Relaxed structures from a DFT study of O2 adsorbed on Ir(111) precovered with 2.9 CH2CHCH2 per nm²

They can include metastable forms and reference structures, such as a clean host or a free molecule. Learned potentials proposed many of the starting structures, and made any amorphous part.

A slab (C9H15Ir96O2), relaxed in rev-vdW-DF2 with the first 64 atoms held:
122
Lattice="10.9144 0 0 -5.4572 9.4522 0 0 0 27.5" pbc="T T F"
Ir 1.364 0.788 6
Ir 4.093 0.788 6
Ir 6.822 0.788 6
Ir 9.55 0.788 6
Ir 0 3.151 6
Ir 2.729 3.151 6
Ir 5.457 3.151 6
Ir 8.186 3.151 6
Ir -1.364 5.514 6
Ir 1.364 5.514 6
Ir 4.093 5.514 6
Ir 6.822 5.514 6
Ir -2.729 7.877 6
Ir 0 7.877 6
Ir 2.729 7.877 6
Ir 5.457 7.877 6
Ir 0 0 8.228
Ir 2.729 0 8.228
Ir 5.457 0 8.228
Ir 8.186 0 8.228
Ir -1.364 2.363 8.228
Ir 1.364 2.363 8.228
Ir 4.093 2.363 8.228
Ir 6.822 2.363 8.228
Ir -2.729 4.726 8.228
Ir 0 4.726 8.228
Ir 2.729 4.726 8.228
Ir 5.457 4.726 8.228
Ir -4.093 7.089 8.228
Ir -1.364 7.089 8.228
Ir 1.364 7.089 8.228
Ir 4.093 7.089 8.228
Ir 0 1.575 10.456
Ir 2.729 1.575 10.456
Ir 5.457 1.575 10.456
Ir 8.186 1.575 10.456
Ir -1.364 3.938 10.456
Ir 1.364 3.938 10.456
Ir 4.093 3.938 10.456
Ir 6.822 3.938 10.456
Ir -2.729 6.301 10.456
Ir 0 6.301 10.456
Ir 2.729 6.301 10.456
Ir 5.457 6.301 10.456
Ir -4.093 8.665 10.456
Ir -1.364 8.665 10.456
Ir 1.364 8.665 10.456
Ir 4.093 8.665 10.456
Ir 1.364 0.788 12.684
Ir 4.093 0.788 12.684
Ir 6.822 0.788 12.684
Ir 9.55 0.788 12.684
Ir 0 3.151 12.684
Ir 2.729 3.151 12.684
Ir 5.457 3.151 12.684
Ir 8.186 3.151 12.684
Ir -1.364 5.514 12.684
Ir 1.364 5.514 12.684
Ir 4.093 5.514 12.684
Ir 6.822 5.514 12.684
Ir -2.729 7.877 12.684
Ir 0 7.877 12.684
Ir 2.729 7.877 12.684
Ir 5.457 7.877 12.684
Ir 2.731 0.013 14.928
Ir 5.469 0.016 14.934
Ir 1.353 2.346 14.899
Ir 4.076 2.337 14.925
Ir -1.362 2.359 14.884
Ir 6.811 2.363 14.909
Ir 0.036 4.718 14.934
Ir 5.46 4.718 14.873
Ir 8.189 4.718 14.9
Ir -4.084 7.1 14.893
Ir -1.343 7.083 14.907
Ir 1.369 7.078 14.905
Ir 4.086 7.084 14.922
Ir -5.444 9.443 14.91
Ir 2.741 9.437 14.883
Ir 2.717 4.728 14.96
Ir 8.191 1.561 17.028
Ir -1.363 3.94 17.05
Ir 4.145 3.956 17.024
Ir 5.5 6.274 17.036
Ir 1.391 8.674 17.048
Ir -0.079 1.583 17.108
Ir -2.709 6.285 17.062
Ir -4.064 8.614 17.138
Ir -1.356 8.637 17.062
Ir 2.734 1.567 17.152
Ir 1.401 3.887 17.158
Ir 6.863 3.941 17.166
Ir 0 6.292 17.167
Ir 4.132 8.665 17.168
Ir 5.477 1.553 17.267
Ir 2.771 6.31 17.272
O 2.464 2.094 19.039
O 1.737 3.354 19.039
C -0.529 1.17 19.157
C -4.622 8.551 19.196
C 4.917 9.133 19.16
C 5.498 2.721 19.273
C 6.653 3.628 19.265
C 0.425 6.319 19.262
C 1.798 6.853 19.274
C 5.569 1.304 19.413
H 4.508 3.173 19.43
C 2.986 6.076 19.41
H 1.89 7.938 19.438
H 9.428 1.612 19.471
H 6.332 7.521 19.576
H 6.522 0.868 19.726
H 0.305 1.633 19.705
H 7.573 3.181 19.667
H 6.446 4.601 19.729
H 2.878 5.029 19.7
H 0.342 5.299 19.659
H -0.305 6.995 19.728
H -3.886 9.185 19.717
H 4.679 0.782 19.774
H 3.89 6.571 19.773
H 4.164 8.655 19.812

A slab (C9H15Ir96O2), relaxed in rev-vdW-DF2 with the first 64 atoms held:
122
Lattice="10.9144 0 0 -5.4572 9.4522 0 0 0 27.5" pbc="T T F"
Ir 1.364 0.788 6
Ir 4.093 0.788 6
Ir 6.822 0.788 6
Ir 9.55 0.788 6
Ir 0 3.151 6
Ir 2.729 3.151 6
Ir 5.457 3.151 6
Ir 8.186 3.151 6
Ir -1.364 5.514 6
Ir 1.364 5.514 6
Ir 4.093 5.514 6
Ir 6.822 5.514 6
Ir -2.729 7.877 6
Ir 0 7.877 6
Ir 2.729 7.877 6
Ir 5.457 7.877 6
Ir 0 0 8.228
Ir 2.729 0 8.228
Ir 5.457 0 8.228
Ir 8.186 0 8.228
Ir -1.364 2.363 8.228
Ir 1.364 2.363 8.228
Ir 4.093 2.363 8.228
Ir 6.822 2.363 8.228
Ir -2.729 4.726 8.228
Ir 0 4.726 8.228
Ir 2.729 4.726 8.228
Ir 5.457 4.726 8.228
Ir -4.093 7.089 8.228
Ir -1.364 7.089 8.228
Ir 1.364 7.089 8.228
Ir 4.093 7.089 8.228
Ir 0 1.575 10.456
Ir 2.729 1.575 10.456
Ir 5.457 1.575 10.456
Ir 8.186 1.575 10.456
Ir -1.364 3.938 10.456
Ir 1.364 3.938 10.456
Ir 4.093 3.938 10.456
Ir 6.822 3.938 10.456
Ir -2.729 6.301 10.456
Ir 0 6.301 10.456
Ir 2.729 6.301 10.456
Ir 5.457 6.301 10.456
Ir -4.093 8.665 10.456
Ir -1.364 8.665 10.456
Ir 1.364 8.665 10.456
Ir 4.093 8.665 10.456
Ir 1.364 0.788 12.684
Ir 4.093 0.788 12.684
Ir 6.822 0.788 12.684
Ir 9.55 0.788 12.684
Ir 0 3.151 12.684
Ir 2.729 3.151 12.684
Ir 5.457 3.151 12.684
Ir 8.186 3.151 12.684
Ir -1.364 5.514 12.684
Ir 1.364 5.514 12.684
Ir 4.093 5.514 12.684
Ir 6.822 5.514 12.684
Ir -2.729 7.877 12.684
Ir 0 7.877 12.684
Ir 2.729 7.877 12.684
Ir 5.457 7.877 12.684
Ir -1.338 2.365 14.94
Ir 1.342 2.358 14.928
Ir 4.089 2.37 14.888
Ir 6.827 2.362 14.867
Ir -2.705 4.725 14.915
Ir 0.008 4.711 14.906
Ir 2.73 4.71 14.913
Ir 5.457 4.735 14.914
Ir -1.362 7.097 14.901
Ir 1.364 7.083 14.904
Ir 4.101 7.07 14.887
Ir -0.005 9.438 14.903
Ir 2.718 9.443 14.888
Ir 5.451 9.446 14.881
Ir 6.805 7.098 14.956
Ir -2.726 9.425 14.955
Ir 2.782 1.606 17.039
Ir 5.484 1.602 17.033
Ir 8.17 1.559 17.043
Ir 6.858 3.907 17.044
Ir 0.005 6.305 17.033
Ir 2.708 6.313 17.049
Ir 4.042 8.648 17.025
Ir 0.032 1.531 17.136
Ir -2.711 6.285 17.055
Ir 1.373 3.93 17.155
Ir 4.127 3.905 17.17
Ir 5.474 6.309 17.2
Ir -4.091 8.686 17.163
Ir 1.386 8.655 17.172
Ir -1.382 3.942 17.311
Ir -1.361 8.675 17.292
O 0.265 0.997 19.031
O -4.436 9.224 19.046
C 0.961 3.996 19.25
C 4.35 4.099 19.283
C -0.455 4.413 19.3
C 4.426 5.551 19.292
C 1.021 8.659 19.271
C -0.36 9.165 19.305
C -1.571 3.535 19.426
H 3.485 6.105 19.434
C 5.635 6.3 19.359
C -1.524 8.359 19.431
H 4.981 0.79 19.483
H -0.627 5.472 19.528
H 5.274 3.606 19.613
H -1.39 2.482 19.66
H 1.135 2.99 19.656
H 1.618 4.743 19.713
H 6.535 5.758 19.671
H -1.399 7.308 19.708
H 5.583 7.334 19.709
H 1.12 7.636 19.662
H 1.747 9.336 19.74
H 3.463 3.678 19.767
H 8.409 3.939 19.824
H -2.447 8.819 19.792

A slab (C9H15Ir96O2), relaxed in rev-vdW-DF2 with the first 64 atoms held:
122
Lattice="10.9144 0 0 -5.4572 9.4522 0 0 0 27.5" pbc="T T F"
Ir 1.364 0.788 6
Ir 4.093 0.788 6
Ir 6.822 0.788 6
Ir 9.55 0.788 6
Ir 0 3.151 6
Ir 2.729 3.151 6
Ir 5.457 3.151 6
Ir 8.186 3.151 6
Ir -1.364 5.514 6
Ir 1.364 5.514 6
Ir 4.093 5.514 6
Ir 6.822 5.514 6
Ir -2.729 7.877 6
Ir 0 7.877 6
Ir 2.729 7.877 6
Ir 5.457 7.877 6
Ir 0 0 8.228
Ir 2.729 0 8.228
Ir 5.457 0 8.228
Ir 8.186 0 8.228
Ir -1.364 2.363 8.228
Ir 1.364 2.363 8.228
Ir 4.093 2.363 8.228
Ir 6.822 2.363 8.228
Ir -2.729 4.726 8.228
Ir 0 4.726 8.228
Ir 2.729 4.726 8.228
Ir 5.457 4.726 8.228
Ir -4.093 7.089 8.228
Ir -1.364 7.089 8.228
Ir 1.364 7.089 8.228
Ir 4.093 7.089 8.228
Ir 0 1.575 10.456
Ir 2.729 1.575 10.456
Ir 5.457 1.575 10.456
Ir 8.186 1.575 10.456
Ir -1.364 3.938 10.456
Ir 1.364 3.938 10.456
Ir 4.093 3.938 10.456
Ir 6.822 3.938 10.456
Ir -2.729 6.301 10.456
Ir 0 6.301 10.456
Ir 2.729 6.301 10.456
Ir 5.457 6.301 10.456
Ir -4.093 8.665 10.456
Ir -1.364 8.665 10.456
Ir 1.364 8.665 10.456
Ir 4.093 8.665 10.456
Ir 1.364 0.788 12.684
Ir 4.093 0.788 12.684
Ir 6.822 0.788 12.684
Ir 9.55 0.788 12.684
Ir 0 3.151 12.684
Ir 2.729 3.151 12.684
Ir 5.457 3.151 12.684
Ir 8.186 3.151 12.684
Ir -1.364 5.514 12.684
Ir 1.364 5.514 12.684
Ir 4.093 5.514 12.684
Ir 6.822 5.514 12.684
Ir -2.729 7.877 12.684
Ir 0 7.877 12.684
Ir 2.729 7.877 12.684
Ir 5.457 7.877 12.684
Ir 2.757 0.002 14.911
Ir 5.458 0.005 14.909
Ir 8.187 0.015 14.897
Ir 4.107 2.347 14.927
Ir 6.824 2.344 14.938
Ir 1.38 2.366 14.885
Ir -2.715 4.718 14.906
Ir -0.013 4.719 14.9
Ir 2.743 4.737 14.895
Ir 5.471 4.73 14.897
Ir -1.358 7.096 14.906
Ir 1.38 7.092 14.904
Ir 4.097 7.078 14.901
Ir -5.449 9.444 14.867
Ir -1.349 2.365 14.952
Ir 6.813 7.101 14.953
Ir 4.095 3.931 17.039
Ir 1.379 3.961 17.034
Ir 6.818 3.956 17.043
Ir 0.022 6.299 17.049
Ir 1.404 8.646 17.046
Ir 4.077 8.667 17.029
Ir 0.025 1.52 17.064
Ir 2.728 1.606 17.114
Ir -2.699 6.307 17.067
Ir -1.342 8.633 17.14
Ir -4.108 8.656 17.105
Ir 8.223 1.559 17.175
Ir 2.725 6.283 17.177
Ir 5.47 1.578 17.285
Ir -1.343 3.956 17.275
Ir 5.486 6.289 17.301
O 0.869 0.598 18.786
O 2.111 1.388 19.009
C -1.099 8.884 19.242
C 5.406 0.464 19.29
C 8.603 1.897 19.252
C 8.825 3.358 19.301
C 3.161 6.298 19.267
C 4.55 6.796 19.289
C 5.17 1.867 19.406
C -0.808 3.972 19.389
C 5.702 5.968 19.43
H 6.422 0.102 19.496
H 4.683 7.871 19.478
H 9.486 1.326 19.57
H 4.155 2.197 19.646
H 0.063 3.344 19.602
H 7.954 3.977 19.553
H -2.067 9.217 19.635
H 5.553 4.919 19.706
H 3.059 5.277 19.661
H 2.448 6.981 19.75
H -0.772 7.931 19.675
H 7.725 1.583 19.828
H 5.957 2.496 19.828
H -0.738 4.995 19.766
H 6.627 6.417 19.802

A slab (C9H15Ir96O2), relaxed in rev-vdW-DF2 with the first 64 atoms held:
122
Lattice="10.9144 0 0 -5.4572 9.4522 0 0 0 27.5" pbc="T T F"
Ir 1.364 0.788 6
Ir 4.093 0.788 6
Ir 6.822 0.788 6
Ir 9.55 0.788 6
Ir 0 3.151 6
Ir 2.729 3.151 6
Ir 5.457 3.151 6
Ir 8.186 3.151 6
Ir -1.364 5.514 6
Ir 1.364 5.514 6
Ir 4.093 5.514 6
Ir 6.822 5.514 6
Ir -2.729 7.877 6
Ir 0 7.877 6
Ir 2.729 7.877 6
Ir 5.457 7.877 6
Ir 0 0 8.228
Ir 2.729 0 8.228
Ir 5.457 0 8.228
Ir 8.186 0 8.228
Ir -1.364 2.363 8.228
Ir 1.364 2.363 8.228
Ir 4.093 2.363 8.228
Ir 6.822 2.363 8.228
Ir -2.729 4.726 8.228
Ir 0 4.726 8.228
Ir 2.729 4.726 8.228
Ir 5.457 4.726 8.228
Ir -4.093 7.089 8.228
Ir -1.364 7.089 8.228
Ir 1.364 7.089 8.228
Ir 4.093 7.089 8.228
Ir 0 1.575 10.456
Ir 2.729 1.575 10.456
Ir 5.457 1.575 10.456
Ir 8.186 1.575 10.456
Ir -1.364 3.938 10.456
Ir 1.364 3.938 10.456
Ir 4.093 3.938 10.456
Ir 6.822 3.938 10.456
Ir -2.729 6.301 10.456
Ir 0 6.301 10.456
Ir 2.729 6.301 10.456
Ir 5.457 6.301 10.456
Ir -4.093 8.665 10.456
Ir -1.364 8.665 10.456
Ir 1.364 8.665 10.456
Ir 4.093 8.665 10.456
Ir 1.364 0.788 12.684
Ir 4.093 0.788 12.684
Ir 6.822 0.788 12.684
Ir 9.55 0.788 12.684
Ir 0 3.151 12.684
Ir 2.729 3.151 12.684
Ir 5.457 3.151 12.684
Ir 8.186 3.151 12.684
Ir -1.364 5.514 12.684
Ir 1.364 5.514 12.684
Ir 4.093 5.514 12.684
Ir 6.822 5.514 12.684
Ir -2.729 7.877 12.684
Ir 0 7.877 12.684
Ir 2.729 7.877 12.684
Ir 5.457 7.877 12.684
Ir 2.758 0 14.93
Ir 8.176 0.003 14.917
Ir 1.381 2.365 14.885
Ir 4.097 2.376 14.941
Ir 6.83 2.353 14.894
Ir -2.721 4.715 14.906
Ir -0.016 4.711 14.914
Ir 2.744 4.721 14.901
Ir 5.455 4.727 14.898
Ir -4.09 7.109 14.935
Ir -1.359 7.104 14.9
Ir 1.363 7.1 14.897
Ir 4.096 7.076 14.889
Ir 0.005 9.446 14.908
Ir 5.454 9.45 14.876
Ir -1.349 2.354 14.951
Ir 5.475 1.586 17.049
Ir 6.83 3.92 17.036
Ir 1.356 3.954 17.046
Ir -2.732 6.291 17.042
Ir 0.015 6.272 17.043
Ir 2.711 6.303 17.046
Ir 4.065 8.627 17.045
Ir 0.017 1.508 17.065
Ir 2.737 1.585 17.124
Ir 5.447 6.299 17.149
Ir -4.147 8.641 17.118
Ir 8.178 1.575 17.164
Ir 1.371 8.644 17.177
Ir -1.355 3.947 17.313
Ir 4.09 3.928 17.291
Ir -1.372 8.627 17.256
O 0.893 0.536 18.787
O 2.15 1.311 19.015
C 8.511 1.891 19.256
C -1.372 2.951 19.314
C 4.97 4.525 19.301
C 5.282 5.966 19.254
C 0.914 8.592 19.259
C -0.48 9.075 19.284
C 3.658 3.985 19.411
C -1.656 4.341 19.428
C -1.622 8.235 19.384
H 4.828 0.69 19.499
H 5.809 3.851 19.519
H -0.356 2.627 19.564
H 2.832 4.667 19.639
H 4.476 6.601 19.646
H -1.468 7.181 19.631
H 1.014 7.557 19.618
H 8.871 0.945 19.683
H 7.554 2.191 19.712
H -2.678 4.662 19.654
H 6.243 6.222 19.719
H -2.557 8.671 19.738
H 3.521 2.973 19.802
H -0.876 4.996 19.826
H 1.613 9.255 19.781

A slab (C9H15Ir96O2), relaxed in rev-vdW-DF2 with the first 64 atoms held:
122
Lattice="10.9144 0 0 -5.4572 9.4522 0 0 0 27.5" pbc="T T F"
Ir 1.364 0.788 6
Ir 4.093 0.788 6
Ir 6.822 0.788 6
Ir 9.55 0.788 6
Ir 0 3.151 6
Ir 2.729 3.151 6
Ir 5.457 3.151 6
Ir 8.186 3.151 6
Ir -1.364 5.514 6
Ir 1.364 5.514 6
Ir 4.093 5.514 6
Ir 6.822 5.514 6
Ir -2.729 7.877 6
Ir 0 7.877 6
Ir 2.729 7.877 6
Ir 5.457 7.877 6
Ir 0 0 8.228
Ir 2.729 0 8.228
Ir 5.457 0 8.228
Ir 8.186 0 8.228
Ir -1.364 2.363 8.228
Ir 1.364 2.363 8.228
Ir 4.093 2.363 8.228
Ir 6.822 2.363 8.228
Ir -2.729 4.726 8.228
Ir 0 4.726 8.228
Ir 2.729 4.726 8.228
Ir 5.457 4.726 8.228
Ir -4.093 7.089 8.228
Ir -1.364 7.089 8.228
Ir 1.364 7.089 8.228
Ir 4.093 7.089 8.228
Ir 0 1.575 10.456
Ir 2.729 1.575 10.456
Ir 5.457 1.575 10.456
Ir 8.186 1.575 10.456
Ir -1.364 3.938 10.456
Ir 1.364 3.938 10.456
Ir 4.093 3.938 10.456
Ir 6.822 3.938 10.456
Ir -2.729 6.301 10.456
Ir 0 6.301 10.456
Ir 2.729 6.301 10.456
Ir 5.457 6.301 10.456
Ir -4.093 8.665 10.456
Ir -1.364 8.665 10.456
Ir 1.364 8.665 10.456
Ir 4.093 8.665 10.456
Ir 1.364 0.788 12.684
Ir 4.093 0.788 12.684
Ir 6.822 0.788 12.684
Ir 9.55 0.788 12.684
Ir 0 3.151 12.684
Ir 2.729 3.151 12.684
Ir 5.457 3.151 12.684
Ir 8.186 3.151 12.684
Ir -1.364 5.514 12.684
Ir 1.364 5.514 12.684
Ir 4.093 5.514 12.684
Ir 6.822 5.514 12.684
Ir -2.729 7.877 12.684
Ir 0 7.877 12.684
Ir 2.729 7.877 12.684
Ir 5.457 7.877 12.684
Ir -1.335 2.364 14.944
Ir 1.345 2.359 14.928
Ir 4.096 2.372 14.891
Ir 6.838 2.362 14.863
Ir -2.703 4.725 14.912
Ir 0.01 4.71 14.907
Ir 2.733 4.711 14.913
Ir 5.459 4.736 14.914
Ir -1.359 7.093 14.892
Ir 1.367 7.09 14.914
Ir 4.1 7.074 14.888
Ir -2.74 9.43 14.936
Ir -0.005 9.441 14.899
Ir 2.708 9.439 14.907
Ir 5.451 9.447 14.881
Ir 6.803 7.1 14.958
Ir 2.795 1.601 17.035
Ir 5.489 1.603 17.032
Ir 6.865 3.911 17.041
Ir 0 6.304 17.036
Ir 2.721 6.311 17.043
Ir 4.06 8.648 17.028
Ir 0.047 1.524 17.143
Ir 8.179 1.565 17.051
Ir -2.703 6.287 17.057
Ir -1.345 8.657 17.148
Ir 1.38 3.931 17.154
Ir 4.133 3.905 17.172
Ir 5.48 6.312 17.214
Ir -4.064 8.679 17.173
Ir -1.374 3.941 17.316
Ir 1.384 8.669 17.32
O 0.304 0.985 19.037
O -4.355 9.236 19.051
C 0.966 4.01 19.25
C 4.374 4.107 19.28
C -0.449 4.427 19.303
C 4.464 5.561 19.299
C -0.994 8.699 19.255
C 0.4 9.174 19.305
C -1.559 3.54 19.43
H 3.527 6.117 19.447
C 5.678 6.3 19.372
C 1.546 8.336 19.448
H 5.996 0.794 19.496
H -0.633 5.485 19.529
H 5.294 3.605 19.609
H -1.366 2.489 19.666
H 1.141 3.006 19.66
H 1.628 4.757 19.71
H 6.577 5.749 19.668
H 1.383 7.286 19.714
H 5.641 7.333 19.727
H -1.131 7.689 19.668
H -1.721 9.399 19.686
H 3.488 3.692 19.771
H 8.418 3.935 19.828
H 2.469 8.77 19.843

A slab (C9H15Ir96), relaxed in rev-vdW-DF2 with the first 64 atoms held:
120
Lattice="10.9144 0 0 -5.4572 9.4522 0 0 0 27.5" pbc="T T F"
Ir 1.364 0.788 6
Ir 4.093 0.788 6
Ir 6.822 0.788 6
Ir 9.55 0.788 6
Ir 0 3.151 6
Ir 2.729 3.151 6
Ir 5.457 3.151 6
Ir 8.186 3.151 6
Ir -1.364 5.514 6
Ir 1.364 5.514 6
Ir 4.093 5.514 6
Ir 6.822 5.514 6
Ir -2.729 7.877 6
Ir 0 7.877 6
Ir 2.729 7.877 6
Ir 5.457 7.877 6
Ir 0 0 8.228
Ir 2.729 0 8.228
Ir 5.457 0 8.228
Ir 8.186 0 8.228
Ir -1.364 2.363 8.228
Ir 1.364 2.363 8.228
Ir 4.093 2.363 8.228
Ir 6.822 2.363 8.228
Ir -2.729 4.726 8.228
Ir 0 4.726 8.228
Ir 2.729 4.726 8.228
Ir 5.457 4.726 8.228
Ir -4.093 7.089 8.228
Ir -1.364 7.089 8.228
Ir 1.364 7.089 8.228
Ir 4.093 7.089 8.228
Ir 0 1.575 10.456
Ir 2.729 1.575 10.456
Ir 5.457 1.575 10.456
Ir 8.186 1.575 10.456
Ir -1.364 3.938 10.456
Ir 1.364 3.938 10.456
Ir 4.093 3.938 10.456
Ir 6.822 3.938 10.456
Ir -2.729 6.301 10.456
Ir 0 6.301 10.456
Ir 2.729 6.301 10.456
Ir 5.457 6.301 10.456
Ir -4.093 8.665 10.456
Ir -1.364 8.665 10.456
Ir 1.364 8.665 10.456
Ir 4.093 8.665 10.456
Ir 1.364 0.788 12.684
Ir 4.093 0.788 12.684
Ir 6.822 0.788 12.684
Ir 9.55 0.788 12.684
Ir 0 3.151 12.684
Ir 2.729 3.151 12.684
Ir 5.457 3.151 12.684
Ir 8.186 3.151 12.684
Ir -1.364 5.514 12.684
Ir 1.364 5.514 12.684
Ir 4.093 5.514 12.684
Ir 6.822 5.514 12.684
Ir -2.729 7.877 12.684
Ir 0 7.877 12.684
Ir 2.729 7.877 12.684
Ir 5.457 7.877 12.684
Ir -1.348 2.376 14.906
Ir 1.37 2.379 14.899
Ir 4.101 2.371 14.905
Ir 6.834 2.354 14.874
Ir -2.703 4.723 14.914
Ir 0.009 4.716 14.911
Ir 2.738 4.716 14.921
Ir 5.456 4.732 14.921
Ir -1.356 7.094 14.897
Ir 1.37 7.091 14.915
Ir 4.102 7.072 14.896
Ir 6.809 7.071 14.916
Ir -5.451 9.448 14.891
Ir -2.713 9.448 14.908
Ir 0 9.441 14.907
Ir 2.712 9.435 14.919
Ir 5.478 1.601 17.043
Ir 6.861 3.91 17.045
Ir -0.001 6.309 17.038
Ir 2.723 6.314 17.043
Ir 0.028 1.535 17.051
Ir 2.734 1.573 17.064
Ir 8.197 1.569 17.053
Ir -2.714 6.3 17.053
Ir -4.082 8.67 17.064
Ir 4.123 8.679 17.062
Ir 1.376 3.92 17.163
Ir 4.127 3.905 17.172
Ir -1.371 8.658 17.169
Ir -1.371 3.929 17.324
Ir 5.473 6.316 17.276
Ir 1.391 8.67 17.311
C 0.958 3.965 19.257
C 4.429 4.227 19.257
C -0.46 4.379 19.311
C 4.586 5.692 19.289
C -0.964 8.702 19.265
C 0.434 9.172 19.298
C -1.559 3.48 19.431
C 5.832 6.373 19.41
C 1.574 8.326 19.435
H 6.036 0.791 19.496
H 3.676 6.274 19.487
H -1.355 2.427 19.648
H 5.331 3.692 19.59
H -0.647 5.433 19.551
H 1.133 2.959 19.666
H 1.621 4.702 19.729
H 6.717 5.79 19.684
H 1.406 7.277 19.703
H -1.097 7.694 19.682
H -1.669 9.409 19.721
H 3.542 3.863 19.788
H 8.409 3.85 19.834
H 5.836 7.404 19.774
H 2.502 8.753 19.823
